Relaxed structures from a DFT study of self-trapped holes (a peroxide at charge +2) in amorphous In2O3

They can include metastable forms and reference structures, such as a clean host or a free molecule. Learned potentials proposed many of the starting structures, and made any amorphous part.

A periodic cell (72 In and 108 O atoms, charge +2), relaxed in r2SCAN:
180
Lattice="13.4333 0 0 0 13.4333 0 0 0 13.4333" pbc="T T T"
O 11.907 0.347 0.132
In 9.91 6.701 0.236
In 1.987 10.77 0.191
O 6.813 3.062 0.258
O 5.592 7.482 0.294
In 7.516 1.141 0.403
O 1.055 3.961 0.388
In 9.856 10.174 0.449
O 3.96 4.708 0.719
In 12.541 4.764 0.831
In 12.584 11.844 0.873
O 3.012 12.403 0.913
O 11.161 8.372 1.051
O 0.478 9.6 1.109
In 7.952 4.407 1.346
O 5.97 13.37 1.329
In 2.718 2.88 1.395
O 1.089 1.398 1.462
In 7.279 8.352 1.484
O 6.05 10.12 1.467
In 10.529 1.16 1.619
O 3.399 9.621 1.569
O 12.014 2.855 1.691
O 8.396 6.544 1.779
In 7.466 11.785 1.837
O 0.107 6.498 1.927
O 10.895 5.449 1.971
In 4.876 6.239 2.035
In 1.88 8.25 2.073
O 10.917 11.344 2.088
O 8.623 0.27 2.191
O 8.582 9.894 2.159
O 9.17 3.006 2.364
O 6.337 4.895 2.617
O 0.37 12.085 2.556
In 2.094 13.223 2.606
O 3.553 1.445 2.77
O 3.005 6.63 2.818
In 11.614 7.24 2.768
In 4.668 10.452 3.087
In 13.401 2.142 3.199
O 1.821 3.541 3.198
O 11.744 0.733 3.313
O 6.284 7.642 3.311
In 5.264 0.366 3.351
O 6.423 2.092 3.415
In 10.712 3.906 3.543
In 1.232 5.536 3.45
In 10.127 10.058 3.579
O 6.309 11.866 3.626
O 3.6 12.18 3.799
In 8.344 1.564 3.951
In 8.149 6.74 4.029
O 9.981 7.945 3.976
O 1.373 8.836 4.017
In 12.41 12.39 4.087
O 12.714 3.858 4.29
In 6.062 3.942 4.442
O 1.218 0.869 4.453
In 2.993 2.344 4.619
O 12.533 7.024 4.558
O 11.923 10.473 4.608
O 9.557 5.251 4.777
O 10.031 2.352 4.863
O 4.665 9.41 4.888
O 9.003 10.809 5.106
O 4.165 4.017 5.194
In 13.043 8.928 5.254
O 4.573 0.941 5.447
O 1.486 5.598 5.423
O 7.845 0.223 5.533
O 6.788 5.737 5.464
In 2.73 8.834 5.548
In 7.208 11.695 5.512
In 5.845 7.793 5.629
In 10.813 6.697 5.807
O 7.286 2.948 5.857
In 3.602 12.313 5.926
O 7.954 8.055 6.014
O 12.365 13.105 6.154
In 0.198 4.129 6.274
In 10.963 1.517 6.429
O 1.973 2.755 6.427
In 3.209 5.271 6.536
O 3.857 7.297 6.524
O 2.396 10.689 6.488
In 0.683 0.804 6.605
In 6.403 1.204 6.648
In 8.432 4.435 6.618
O 11.232 8.563 6.703
O 5.482 11.966 6.703
O 0.881 8.516 6.809
In 9.296 9.608 6.778
O 12.272 5.584 6.919
O 12.741 2.387 7.115
O 2.516 0.038 7.264
O 9.532 6.039 7.451
O 7.731 10.942 7.558
O 9.943 3.217 7.688
In 3.266 1.852 7.823
O 1.489 5.196 7.9
O 5.998 8.231 7.943
In 0.361 6.907 8.008
O 10.388 0.357 8.077
O 10.426 10.971 8.1
O 5.266 2.141 8.155
In 7.783 7.107 8.159
In 1.615 10.064 8.337
In 5.841 10.579 8.312
In 12.067 12.259 8.3
O 7.623 0.746 8.53
In 11.059 4.912 8.496
O 7.322 4.942 8.583
O 4.071 5.241 8.556
In 8.888 12.33 8.597
In 4.096 7.706 8.745
O 9.139 8.597 8.733
O 0.179 0.307 8.753
In 11.328 8.857 8.836
O 12.961 10.295 8.875
O 4.031 9.902 8.998
O 1.965 8.039 9.116
In 9.35 1.891 9.202
In 5.574 4.036 9.317
O 12.169 6.907 9.316
O 2.163 2.62 9.384
O 12.819 4.1 9.497
In 12.945 2.085 9.621
In 2.25 4.745 9.75
O 5.74 12.209 9.805
O 1.888 11.336 9.931
In 6.152 0.874 10.04
O 10.328 4.929 10.485
O 7.706 7.008 10.506
O 12.139 12.458 10.495
O 10.993 1.672 10.596
In 3.857 11.334 10.645
O 5.032 2.489 10.703
O 8.321 2.873 10.703
In 8.217 4.981 10.737
O 8.897 12.571 10.666
O 3.959 7.121 10.798
O 7.05 9.877 10.767
In 0.923 12.921 10.786
In 8.858 8.725 10.878
O 10.836 9.189 10.857
In 12.445 5.505 11.024
O 1.127 5.938 11.115
In 12.491 10.502 11.183
In 2.863 1.995 11.272
O 6.109 4.954 11.319
In 2.056 8.062 11.259
O 5.92 9.136 11.345
O 3.174 13.346 11.308
O 0.688 1.512 11.444
O 3.172 4.128 11.552
In 5.852 7.005 11.624
O 0.142 8.818 11.587
In 7.119 11.87 11.689
In 10.607 13.207 11.83
In 10.12 3.138 11.994
O 6.452 0.442 12.097
O 3.076 9.78 12.089
O 5.126 11.472 12.425
O 12.107 3.636 12.467
In 5.128 3.58 12.634
O 0.48 11.751 12.565
O 11.198 11.23 12.75
O 9.023 4.896 12.916
O 11.937 6.355 12.86
In 2.275 5.416 12.95
O 8.745 8.435 13.033
O 9.509 1.391 13.108
O 3.784 1.958 13.235
In 4.478 13.347 13.203
In 13.252 1.986 13.314
In 4.807 9.565 13.307
O 1.864 7.393 13.387
In 13.076 8.046 13.422
O 8.338 11.666 13.373

A periodic cell (72 In and 108 O atoms, charge +2), relaxed in HSE06:
180
Lattice="13.4333 0 0 0 13.4333 0 0 0 13.4333" pbc="T T T"
O 11.889 0.36 0.111
In 1.968 10.768 0.188
O 6.813 3.058 0.257
In 9.947 6.686 0.26
O 5.574 7.46 0.327
In 7.51 1.138 0.383
O 1.058 3.947 0.372
In 9.867 10.167 0.462
O 3.948 4.684 0.699
In 12.553 4.75 0.835
In 12.556 11.884 0.867
O 2.993 12.404 0.897
O 11.216 8.337 1.073
O 0.522 9.561 1.116
In 7.955 4.405 1.333
O 5.963 13.377 1.321
O 1.086 1.391 1.448
In 2.714 2.852 1.375
In 7.28 8.347 1.464
O 6.037 10.113 1.501
In 10.517 1.192 1.598
O 3.393 9.643 1.589
O 12.028 2.84 1.664
O 8.399 6.532 1.761
In 7.446 11.777 1.824
O 10.921 5.435 1.987
In 4.897 6.222 2.001
O 0.135 6.456 1.958
In 1.904 8.258 2.086
O 8.575 9.889 2.147
O 10.923 11.294 2.078
O 8.616 0.283 2.17
O 9.174 3.023 2.367
O 0.351 12.097 2.541
O 6.324 4.869 2.594
In 2.087 13.213 2.597
O 3.546 1.43 2.771
O 3.044 6.642 2.786
In 11.641 7.217 2.783
In 4.669 10.451 3.109
In 13.384 2.121 3.181
O 1.827 3.52 3.172
In 5.26 0.371 3.349
O 11.737 0.705 3.261
O 6.328 7.629 3.298
In 1.337 5.518 3.406
O 6.417 2.086 3.461
In 10.692 3.909 3.569
In 10.111 10.047 3.585
O 6.306 11.887 3.62
O 3.583 12.169 3.803
In 8.34 1.549 3.926
In 8.164 6.757 4.019
O 9.981 7.944 3.956
O 1.38 8.809 4.037
In 12.399 12.39 4.081
O 12.675 3.789 4.296
O 1.207 0.875 4.435
In 6.057 3.963 4.435
In 2.984 2.339 4.609
O 12.498 7.055 4.591
O 11.919 10.477 4.596
O 10.019 2.314 4.846
O 9.56 5.268 4.793
O 4.643 9.339 4.849
O 8.974 10.8 5.102
O 4.159 4.013 5.184
In 13.038 8.94 5.247
O 1.489 5.556 5.383
O 6.789 5.756 5.439
O 7.803 0.25 5.534
O 4.569 0.932 5.454
In 7.204 11.723 5.507
In 5.855 7.782 5.621
In 2.725 8.822 5.567
In 10.795 6.722 5.827
O 7.271 3.006 5.87
In 3.58 12.31 5.92
O 7.954 8.064 6.03
O 12.356 13.12 6.138
In 0.172 4.141 6.236
In 10.956 1.541 6.431
O 1.971 2.756 6.412
In 3.194 5.258 6.531
O 3.84 7.279 6.532
O 2.444 10.652 6.542
In 0.658 0.824 6.587
In 6.398 1.278 6.631
In 8.415 4.476 6.633
O 5.445 11.858 6.638
O 11.193 8.588 6.711
O 0.847 8.522 6.816
In 9.268 9.635 6.795
O 12.258 5.588 6.921
O 12.734 2.402 7.082
O 2.484 0.048 7.221
O 9.522 6.054 7.468
O 7.719 10.986 7.573
O 9.932 3.24 7.684
In 3.252 1.843 7.797
O 1.476 5.209 7.881
O 5.985 8.221 7.915
In 0.358 6.911 8.012
O 10.374 0.384 8.069
O 10.41 11.01 8.091
O 5.24 2.135 8.15
In 7.779 7.134 8.172
In 1.571 10.066 8.349
In 5.824 10.594 8.286
In 12.048 12.279 8.305
O 7.62 0.781 8.538
In 11.056 4.919 8.495
O 7.3 4.957 8.589
O 4.047 5.204 8.551
In 8.882 12.36 8.606
O 0.146 0.325 8.746
In 4.09 7.72 8.724
O 9.118 8.628 8.746
In 11.316 8.871 8.824
O 12.941 10.315 8.874
O 1.969 8.067 9.118
O 4.105 9.886 9.093
In 9.345 1.919 9.194
In 5.564 4.042 9.321
O 12.179 6.924 9.311
O 2.186 2.603 9.376
O 12.803 4.085 9.504
In 12.923 2.077 9.646
In 2.232 4.715 9.722
O 5.753 12.212 9.796
O 1.903 11.37 9.899
In 6.151 0.864 10.038
O 10.334 4.957 10.477
O 7.701 7.015 10.493
O 12.142 12.453 10.501
O 10.979 1.672 10.589
In 3.852 11.356 10.646
O 5.06 2.492 10.698
O 8.356 2.911 10.699
In 8.222 5.001 10.736
O 8.894 12.58 10.669
O 4.007 7.191 10.769
O 10.838 9.207 10.824
In 0.909 12.912 10.788
In 8.87 8.717 10.895
O 7.036 9.833 10.886
In 12.449 5.507 11.015
O 1.139 5.928 11.08
In 12.471 10.497 11.197
In 2.873 1.99 11.26
O 6.111 4.964 11.333
In 2.069 8.063 11.261
O 3.174 13.351 11.307
O 0.69 1.499 11.438
O 3.171 4.119 11.525
In 5.85 7.006 11.642
O 0.163 8.842 11.612
In 7.123 11.865 11.694
In 10.603 13.213 11.816
O 6.329 9.063 11.877
In 10.123 3.149 11.989
O 6.455 0.43 12.089
O 3.077 9.785 12.103
O 5.116 11.472 12.405
O 12.104 3.628 12.464
In 5.131 3.574 12.629
O 0.465 11.75 12.572
O 11.184 11.239 12.751
O 9.043 4.897 12.918
In 2.27 5.387 12.925
O 11.976 6.337 12.864
O 8.857 8.417 13.036
O 9.501 1.406 13.102
O 3.789 1.95 13.218
In 4.471 13.338 13.201
In 13.248 1.984 13.306
In 4.785 9.595 13.348
O 1.871 7.357 13.366
In 13.106 8.028 13.428
O 8.322 11.645 13.379

A periodic cell (72 In and 108 O atoms, charge +1, net moment 1 μB), relaxed in r2SCAN:
180
Lattice="13.4333 0 0 0 13.4333 0 0 0 13.4333" pbc="T T T"
In 13.084 8.065 0.017
O 11.951 0.348 0.174
In 9.893 6.706 0.174
In 9.755 10.093 0.204
In 2.004 10.792 0.193
In 7.544 1.157 0.35
O 6.814 3.071 0.285
O 1.067 3.995 0.4
O 5.555 7.443 0.363
O 3.963 4.708 0.733
In 12.546 4.783 0.827
In 12.604 11.814 0.908
O 3.043 12.408 0.935
O 11.125 8.421 1.016
O 0.476 9.639 1.132
O 5.987 13.39 1.309
In 2.728 2.904 1.405
In 7.966 4.416 1.362
O 1.104 1.421 1.469
In 7.268 8.356 1.484
O 6.065 10.143 1.486
O 3.407 9.641 1.581
In 10.554 1.127 1.652
O 12.038 2.86 1.686
O 8.41 6.569 1.757
In 7.486 11.81 1.785
O 10.883 5.436 1.941
O 0.085 6.543 1.911
O 8.655 9.936 2.009
In 4.879 6.231 2.076
In 1.895 8.265 2.081
O 8.613 0.289 2.17
O 10.984 11.657 2.285
O 9.19 3.007 2.408
O 0.355 12.176 2.593
In 2.11 13.245 2.628
O 6.372 4.916 2.652
In 11.561 7.232 2.741
O 3.561 1.467 2.77
O 2.98 6.621 2.813
In 4.69 10.479 3.099
In 13.417 2.169 3.209
O 1.809 3.572 3.202
In 5.286 0.409 3.342
O 6.28 7.678 3.296
O 6.429 2.143 3.421
O 11.653 0.898 3.48
In 10.733 3.9 3.547
In 1.183 5.564 3.471
In 10.171 10.074 3.462
O 6.331 11.903 3.599
O 3.612 12.192 3.821
In 8.35 1.603 3.936
O 9.979 7.974 3.925
In 8.127 6.747 4.038
O 1.377 8.827 4.026
In 12.26 12.405 4.026
O 12.717 3.895 4.287
O 1.239 0.923 4.461
In 6.054 3.973 4.498
O 12.521 6.974 4.522
In 2.993 2.371 4.629
O 11.942 10.432 4.564
O 9.56 5.267 4.72
O 4.679 9.442 4.9
O 9.04 10.781 4.994
O 9.886 2.549 5.085
O 4.122 4.08 5.151
In 13.019 8.883 5.232
O 4.559 0.979 5.424
O 1.458 5.62 5.443
O 6.726 5.784 5.45
O 7.896 0.272 5.484
In 7.285 11.742 5.45
In 5.839 7.8 5.639
In 2.735 8.863 5.555
In 10.818 6.652 5.806
O 8.003 8.009 5.932
O 7.155 2.948 5.962
In 3.655 12.341 5.952
O 12.325 13.087 6.14
In 0.2 4.123 6.289
O 1.975 2.788 6.447
In 10.919 1.451 6.482
In 8.659 4.144 6.54
In 3.196 5.294 6.543
O 3.816 7.32 6.526
In 0.653 0.782 6.581
O 2.498 10.686 6.565
In 6.383 1.099 6.686
O 11.254 8.511 6.682
In 9.311 9.563 6.676
O 5.571 12.172 6.728
O 0.863 8.542 6.804
O 12.269 5.56 6.955
O 12.729 2.369 7.093
O 2.493 0.049 7.242
O 9.55 5.857 7.389
O 7.765 10.931 7.354
In 3.236 1.854 7.841
O 9.989 3.053 7.86
O 1.484 5.221 7.914
O 6.04 8.107 7.86
In 0.355 6.926 8.006
In 7.79 6.949 8.021
O 10.344 0.211 8.081
O 10.422 10.863 8.113
O 5.231 2.137 8.165
In 1.536 10.068 8.322
In 12.02 12.239 8.305
In 5.985 10.734 8.387
O 7.574 0.654 8.513
In 11.067 4.818 8.527
O 7.359 4.861 8.603
O 4.056 5.248 8.57
O 9.137 8.455 8.6
In 4.151 7.745 8.729
O 0.155 0.286 8.752
In 11.256 8.837 8.85
In 8.855 12.1 8.773
O 12.921 10.277 8.902
O 2.004 8.091 9.107
O 4.27 9.889 9.113
In 5.576 4.046 9.295
O 12.191 6.951 9.334
In 9.335 1.633 9.361
O 2.119 2.612 9.407
O 12.864 4.123 9.52
In 12.995 2.098 9.621
In 2.237 4.746 9.757
O 5.553 12.368 9.768
O 1.888 11.339 9.89
In 6.127 0.935 10.015
O 7.668 10.641 10.021
O 7.64 7.021 10.43
O 10.347 4.982 10.505
O 12.128 12.432 10.518
O 11.098 1.713 10.637
In 3.832 11.378 10.623
O 5.006 2.528 10.714
O 8.366 2.877 10.736
In 8.212 4.989 10.69
In 8.606 8.872 10.677
O 8.974 13.073 10.659
O 4.022 7.235 10.805
In 0.897 12.899 10.796
O 10.66 9.277 10.855
In 12.459 5.56 11.019
O 1.152 5.99 11.116
In 2.06 8.095 11.249
In 12.418 10.47 11.188
In 2.849 1.999 11.299
O 6.11 4.969 11.341
O 3.112 13.34 11.364
O 0.686 1.5 11.464
O 3.147 4.144 11.565
O 0.112 8.815 11.592
In 7.125 11.902 11.597
In 5.876 7.024 11.668
O 6.483 9.115 11.91
In 10.684 13.291 11.88
In 10.149 3.186 11.983
O 6.435 0.452 12.081
O 3.086 9.799 12.095
O 5.155 11.444 12.372
O 12.137 3.677 12.468
In 5.135 3.595 12.641
O 0.473 11.732 12.57
O 11.21 11.233 12.824
O 9.014 4.898 12.915
O 11.938 6.388 12.861
O 8.674 8.384 12.927
In 2.287 5.447 12.967
O 9.562 1.457 13.159
O 3.796 1.965 13.242
In 4.494 13.342 13.189
In 13.261 2.014 13.326
In 4.816 9.56 13.328
O 8.335 11.695 13.28
O 1.871 7.43 13.392

A periodic cell (72 In and 108 O atoms, charge +1, net moment 1 μB), relaxed in HSE06:
180
Lattice="13.4333 0 0 0 13.4333 0 0 0 13.4333" pbc="T T T"
In 13.107 8.052 0.018
O 11.94 0.363 0.155
In 9.907 6.752 0.172
In 1.999 10.786 0.19
In 7.55 1.155 0.332
O 6.834 3.07 0.277
O 5.577 7.468 0.326
O 1.073 3.983 0.396
In 9.828 10.194 0.388
O 3.961 4.704 0.714
In 12.558 4.78 0.828
In 12.596 11.847 0.866
O 3.024 12.406 0.93
O 11.177 8.383 1.043
O 0.521 9.604 1.128
In 7.986 4.427 1.339
O 5.983 13.417 1.32
In 2.727 2.879 1.393
In 7.298 8.378 1.444
O 1.102 1.411 1.462
O 6.047 10.158 1.49
In 10.542 1.198 1.607
O 3.41 9.649 1.592
O 12.052 2.851 1.676
O 8.423 6.564 1.732
In 7.447 11.821 1.803
O 10.917 5.423 1.961
In 4.935 6.25 2.036
O 0.122 6.499 1.952
In 1.913 8.272 2.085
O 8.598 9.951 2.092
O 10.958 11.414 2.136
O 8.627 0.301 2.159
O 9.204 3.019 2.408
O 6.368 4.885 2.611
O 0.327 12.182 2.563
In 2.104 13.229 2.625
O 3.553 1.45 2.778
O 3.043 6.646 2.775
In 11.585 7.21 2.753
In 4.696 10.467 3.115
In 13.398 2.133 3.194
O 1.812 3.544 3.182
O 6.302 7.68 3.211
In 5.284 0.422 3.358
O 11.632 0.815 3.395
In 1.33 5.548 3.416
O 6.437 2.143 3.482
In 10.13 10.04 3.533
In 10.728 3.915 3.55
O 6.318 11.92 3.621
O 3.591 12.167 3.83
In 8.362 1.58 3.898
O 9.965 7.952 3.91
In 8.111 6.775 4.018
O 1.376 8.8 4.038
In 12.278 12.389 4.021
O 12.665 3.781 4.317
O 1.22 0.911 4.443
In 6.042 4 4.484
In 2.985 2.362 4.625
O 12.473 7.008 4.557
O 11.933 10.45 4.565
O 9.551 5.271 4.716
O 4.662 9.371 4.872
O 9.022 10.797 5.049
O 9.87 2.519 5.087
O 4.109 4.073 5.141
In 13.008 8.893 5.227
O 4.561 0.975 5.427
O 1.457 5.574 5.396
O 6.671 5.835 5.359
O 7.849 0.314 5.483
In 7.279 11.782 5.478
In 2.723 8.858 5.567
In 5.823 7.781 5.667
In 10.79 6.67 5.821
O 7.986 8.015 5.941
In 3.64 12.338 5.949
O 7.112 3.053 6.023
O 12.32 13.105 6.117
In 0.174 4.127 6.252
O 1.967 2.781 6.431
In 10.932 1.454 6.498
In 8.747 4.098 6.473
In 3.179 5.281 6.539
O 3.769 7.312 6.547
In 0.64 0.795 6.57
O 2.516 10.664 6.589
In 6.384 1.188 6.682
O 11.203 8.532 6.678
In 9.254 9.568 6.726
O 5.54 12.12 6.707
O 0.827 8.548 6.807
O 12.247 5.552 6.948
O 12.731 2.373 7.079
O 2.476 0.064 7.203
O 9.532 5.826 7.379
O 7.755 10.979 7.399
In 3.219 1.856 7.827
O 10.006 3.046 7.856
O 1.466 5.227 7.894
O 6.02 7.993 7.853
In 0.358 6.927 8
In 7.797 6.927 8.047
O 10.34 0.215 8.081
O 10.414 10.874 8.129
O 5.2 2.126 8.178
In 1.509 10.078 8.323
In 12.011 12.248 8.313
In 5.976 10.82 8.407
O 7.564 0.691 8.524
In 11.069 4.812 8.527
O 4.019 5.163 8.554
O 9.111 8.447 8.623
O 0.138 0.294 8.738
O 7.336 4.904 8.692
In 4.139 7.776 8.727
In 11.252 8.836 8.821
In 8.87 12.099 8.817
O 12.913 10.295 8.882
O 2.006 8.127 9.107
O 4.345 9.886 9.159
In 5.567 4.049 9.312
O 12.209 6.962 9.316
In 9.335 1.639 9.365
O 2.121 2.589 9.406
O 12.853 4.109 9.531
In 13.004 2.092 9.633
In 2.217 4.718 9.733
O 5.536 12.389 9.782
O 1.914 11.361 9.867
In 6.126 0.932 10.022
O 7.701 10.66 10.086
O 10.36 5.003 10.493
O 7.675 7.046 10.539
O 12.156 12.425 10.513
O 11.108 1.714 10.628
In 3.835 11.376 10.639
O 5.029 2.526 10.725
O 8.415 2.905 10.737
In 8.216 5.005 10.723
In 8.651 8.891 10.732
O 8.994 13.1 10.664
O 4.017 7.229 10.776
O 10.701 9.247 10.803
In 0.902 12.887 10.797
In 12.461 5.574 11.006
O 1.155 5.977 11.086
In 2.062 8.084 11.249
In 12.402 10.455 11.175
In 2.862 1.99 11.292
O 6.102 4.97 11.367
O 3.113 13.34 11.375
O 0.694 1.484 11.463
O 3.131 4.121 11.544
O 0.134 8.839 11.614
In 7.138 11.899 11.649
In 5.856 7.017 11.651
O 6.425 9.126 11.899
In 10.709 13.302 11.854
In 10.17 3.203 11.968
O 6.448 0.441 12.082
O 3.086 9.793 12.105
O 5.149 11.457 12.381
O 12.143 3.669 12.478
O 0.479 11.732 12.576
In 5.142 3.589 12.652
O 11.199 11.252 12.768
O 9.053 4.924 12.917
In 2.285 5.419 12.942
O 11.963 6.381 12.861
O 8.755 8.487 12.989
O 9.56 1.484 13.145
O 3.803 1.96 13.239
In 4.489 13.337 13.204
In 13.272 2.015 13.318
In 4.802 9.58 13.347
O 8.329 11.716 13.335
O 1.869 7.391 13.375

A periodic cell (72 In and 108 O atoms, charge +1, net moment 1 μB), relaxed in HSE06:
180
Lattice="13.4333 0 0 0 13.4333 0 0 0 13.4333" pbc="T T T"
In 13.108 8.051 0.026
O 11.942 0.362 0.156
In 9.908 6.737 0.174
In 2 10.789 0.193
In 7.55 1.157 0.33
O 6.831 3.069 0.278
O 5.576 7.467 0.329
In 9.801 10.153 0.327
O 1.073 3.986 0.395
O 3.961 4.704 0.712
In 12.559 4.781 0.827
In 12.597 11.849 0.881
O 3.026 12.408 0.931
O 11.169 8.392 1.04
O 0.523 9.606 1.134
In 7.982 4.423 1.343
O 5.987 13.413 1.316
In 2.728 2.882 1.393
O 1.104 1.415 1.462
In 7.299 8.371 1.451
O 6.06 10.154 1.491
In 10.548 1.188 1.613
O 3.416 9.651 1.595
O 12.054 2.854 1.672
O 8.423 6.561 1.734
In 7.459 11.821 1.795
O 0.115 6.505 1.949
O 10.914 5.425 1.955
In 4.931 6.246 2.037
In 1.918 8.275 2.087
O 8.628 9.953 2.062
O 8.626 0.3 2.155
O 10.987 11.509 2.223
O 9.204 3.017 2.409
O 6.365 4.884 2.612
O 0.337 12.188 2.57
In 2.108 13.233 2.627
O 3.557 1.453 2.776
O 3.039 6.644 2.773
In 11.577 7.212 2.753
In 4.704 10.467 3.116
In 13.402 2.14 3.196
O 1.814 3.551 3.18
O 6.305 7.68 3.216
In 5.287 0.421 3.354
O 11.635 0.845 3.411
In 1.32 5.553 3.419
O 6.44 2.141 3.48
In 10.73 3.912 3.548
In 10.141 10.048 3.521
O 6.327 11.919 3.614
O 3.6 12.17 3.829
In 8.363 1.579 3.898
O 9.963 7.959 3.906
In 8.115 6.774 4.024
O 1.379 8.793 4.041
In 12.246 12.383 3.997
O 12.67 3.796 4.312
O 1.232 0.924 4.445
In 6.044 3.997 4.486
In 2.987 2.366 4.625
O 12.471 7.003 4.555
O 11.933 10.44 4.58
O 9.555 5.271 4.714
O 4.666 9.372 4.873
O 9.014 10.783 5.036
O 9.867 2.522 5.091
O 4.111 4.079 5.136
In 13.01 8.886 5.229
O 4.562 0.976 5.424
O 1.455 5.579 5.398
O 6.674 5.832 5.361
O 7.855 0.312 5.483
In 7.282 11.78 5.475
In 2.725 8.859 5.57
In 5.822 7.778 5.668
In 10.792 6.664 5.825
O 7.988 8.009 5.943
In 3.642 12.341 5.948
O 7.109 3.049 6.026
O 12.312 13.104 6.11
In 0.175 4.128 6.255
O 1.974 2.794 6.433
In 10.934 1.446 6.492
In 8.751 4.088 6.47
In 3.176 5.279 6.539
O 3.769 7.311 6.549
In 0.635 0.788 6.56
O 2.521 10.665 6.592
In 6.382 1.182 6.68
O 11.203 8.523 6.685
In 9.259 9.563 6.717
O 5.544 12.128 6.707
O 0.829 8.549 6.811
O 12.248 5.551 6.955
O 12.735 2.369 7.073
O 2.472 0.066 7.199
O 9.53 5.817 7.378
O 7.756 10.974 7.392
In 3.213 1.857 7.828
O 10.01 3.04 7.857
O 1.463 5.231 7.897
O 6.02 7.989 7.853
In 0.355 6.93 8.006
In 7.796 6.919 8.041
O 10.339 0.211 8.081
O 10.413 10.869 8.125
O 5.197 2.118 8.178
In 1.507 10.079 8.323
In 12.009 12.245 8.315
In 5.977 10.821 8.404
O 7.564 0.687 8.524
In 11.066 4.806 8.529
O 4.016 5.159 8.553
O 9.112 8.44 8.619
O 0.134 0.287 8.74
O 7.335 4.895 8.69
In 4.138 7.777 8.728
In 11.249 8.839 8.828
In 8.87 12.097 8.811
O 12.912 10.295 8.89
O 2.005 8.13 9.112
O 4.346 9.887 9.157
In 5.564 4.046 9.309
O 12.207 6.968 9.324
In 9.335 1.636 9.364
O 2.113 2.587 9.408
O 12.851 4.108 9.531
In 13.006 2.09 9.632
In 2.215 4.717 9.734
O 5.536 12.388 9.783
O 1.912 11.36 9.87
In 6.123 0.933 10.018
O 7.695 10.659 10.075
O 10.357 5.003 10.494
O 7.665 7.038 10.525
O 12.148 12.42 10.523
O 11.108 1.712 10.628
In 3.834 11.374 10.64
O 5.025 2.526 10.724
O 8.415 2.9 10.738
In 8.212 5 10.721
In 8.637 8.883 10.711
O 8.995 13.093 10.664
O 4.016 7.23 10.777
O 10.685 9.264 10.811
In 0.899 12.885 10.801
In 12.46 5.573 11.007
O 1.154 5.978 11.088
In 12.401 10.455 11.186
In 2.859 1.988 11.293
In 2.06 8.086 11.252
O 6.101 4.967 11.367
O 3.112 13.338 11.376
O 0.692 1.481 11.465
O 3.128 4.12 11.544
O 0.13 8.836 11.619
In 7.134 11.903 11.636
In 5.854 7.013 11.653
O 6.425 9.123 11.894
In 10.707 13.306 11.858
In 10.17 3.2 11.968
O 6.448 0.443 12.079
O 3.086 9.794 12.108
O 5.151 11.456 12.381
O 12.143 3.672 12.475
O 0.475 11.73 12.579
In 5.139 3.587 12.651
O 11.205 11.24 12.802
O 9.049 4.915 12.918
In 2.286 5.42 12.941
O 11.961 6.383 12.862
O 8.737 8.456 12.971
O 9.562 1.48 13.148
O 3.802 1.959 13.239
In 4.49 13.337 13.202
In 13.272 2.017 13.319
In 4.806 9.58 13.348
O 8.328 11.701 13.319
O 1.871 7.393 13.377
